Relaxed surfaces of Be2TeSe (I-42d)

Miller indices refer to the conventional cell with roughly a = 5.4 Å, c = 10.7 Å. A slab's termination, or an adsorbate's site, needn't be the most stable one. Unless it was free, the lattice is the bulk crystal's, which may come from another functional.

A (110) slab (12 Be, 6 Se and 6 Te atoms), relaxed in r2SCAN+rVV10:
24
Lattice="6.6025 0 0 -2.1928 6.2277 0 0 0 24.0132" pbc="T T F"
Te 1.145 6.222 7.004
Se 5.485 3.105 7.176
Be -0.873 5.178 7.632
Be 3.566 2.261 7.732
Be -0.002 2.456 8.993
Se 2.138 3.16 9.121
Be 2.071 5.43 9.143
Te 6.538 0.05 9.183
Be 3.185 2.29 10.947
Se 3.244 0.038 11.006
Te 5.458 3.153 11.057
Be -1.092 5.58 11.205
Be 2.209 5.58 12.808
Se 6.546 0.038 13.008
Te 2.157 3.153 12.956
Be -0.117 2.29 13.067
Te 3.237 0.05 14.83
Se 5.439 3.16 14.893
Be -1.231 5.43 14.87
Be 3.299 2.456 15.02
Be 0.265 2.261 16.281
Be 2.428 5.178 16.381
Se 2.184 3.105 16.838
Te -2.156 6.222 17.009

A (102) slab (24 Be, 12 Se and 12 Te atoms), relaxed in r2SCAN+rVV10:
48
Lattice="5.3958 0 0 0 15.2512 0 0 0 24.0066" pbc="T T F"
Te 5.382 11.374 7.026
Te 0.027 15.247 6.981
Se 0.033 3.883 7.163
Se 5.383 7.63 7.203
Be 4.394 2.048 7.579
Be 4.46 5.733 7.683
Be 4.221 13.338 7.687
Be 4.297 9.402 7.785
Be 1.255 7.735 9.032
Be 1.393 11.411 9.043
Te 2.616 1.905 9.111
Be 1.131 3.831 9.101
Be 1.268 15.135 9.106
Te 2.614 5.735 9.155
Se 2.617 9.525 9.181
Se 2.616 13.323 9.151
Be 4.129 1.893 11.027
Se 5.328 3.808 11.034
Te 5.334 11.432 11.023
Be 3.969 13.441 10.966
Se 5.333 15.238 10.975
Te 5.331 7.629 11.086
Be 3.818 9.534 11.116
Be 3.978 5.614 11.18
Be 1.28 3.905 12.827
Te 2.633 1.89 12.92
Be 1.12 15.236 12.891
Se 2.63 5.711 12.972
Be 1.431 7.626 12.979
Se 2.635 9.532 13.032
Be 1.271 11.329 13.04
Te 2.636 13.339 12.984
Se 5.315 15.245 14.825
Te 5.312 3.784 14.852
Be 3.829 5.688 14.905
Te 5.314 7.614 14.896
Be 3.966 9.635 14.9
Se 5.314 11.448 14.856
Be 3.952 1.784 14.975
Be 4.091 13.359 14.964
Be 1.599 0.117 16.222
Be 1.762 3.786 16.324
Be 1.523 11.432 16.319
Be 1.696 7.471 16.428
Se 2.685 1.889 16.803
Se 2.731 5.636 16.843
Te 2.725 9.523 17.026
Te 2.684 13.396 16.981

A (103) slab (32 Be, 16 Se and 16 Te atoms), relaxed in r2SCAN+rVV10 with the first 22 atoms held:
64
Lattice="10.0907 0 0 2.8853 10.3987 0 0 0 26.2209" pbc="T T F"
Se 10.8 2.603 11.242
Se 12.243 7.802 11.242
Be 2.831 3.257 11.615
Be 4.274 8.456 11.615
Se 4.312 1.603 11.989
Se 5.755 6.803 11.989
Be 6.352 2.437 12.447
Be 7.795 7.636 12.447
Te 7.915 0.604 12.737
Te 9.358 5.803 12.737
Be 10.118 1.55 13.11
Be 11.56 6.749 13.11
Te 2.87 4.803 13.484
Te 4.312 10.003 13.484
Be 3.711 0.37 13.774
Be 5.153 5.57 13.774
Se 6.472 3.804 14.232
Se 7.915 9.003 14.232
Be 8.594 4.458 14.606
Be 10.036 9.657 14.606
Se 10.075 2.804 14.979
Se 11.518 8.004 14.979
Te 1.234 1.994 7.257
Te 2.923 7.78 7.261
Be 3.232 10.095 7.854
Se 5.057 1.238 8.16
Be 3.376 2.587 8.214
Se 6.54 6.435 8.192
Be 5.035 7.924 8.24
Se 10.094 5.598 8.915
Be 6.938 1.845 8.978
Be 8.449 6.952 9.023
Se 8.606 0.399 9.057
Be 1.97 6.543 9.33
Be 0.49 1.378 9.461
Te 3.512 4.569 9.615
Te 5.041 9.784 9.775
Be 4.396 0.359 10.091
Be 5.759 5.504 10.062
Te 7.219 3.627 10.482
Te 8.648 8.811 10.485
Be 9.543 4.439 10.719
Be 10.942 9.546 10.817
Be 3.444 8.815 15.4
Be 2.004 3.741 15.504
Te 3.573 1.848 15.733
Te 5.036 7.005 15.74
Be 5.764 2.785 16.135
Be 7.237 7.889 16.154
Te 7.167 0.788 16.445
Te 8.694 5.937 16.61
Be 9.615 1.641 16.754
Be 11.035 6.828 16.896
Be 2.866 0.174 17.226
Be 4.273 5.316 17.215
Se 3.593 10.181 17.152
Se 2.154 5.007 17.315
Se 5.65 3.875 18.048
Be 7.776 4.163 18.004
Se 7.043 9.096 18.044
Be 9.107 9.598 17.988
Be 8.88 0.131 18.367
Te 9.312 2.551 18.959
Te 10.84 8.383 18.965
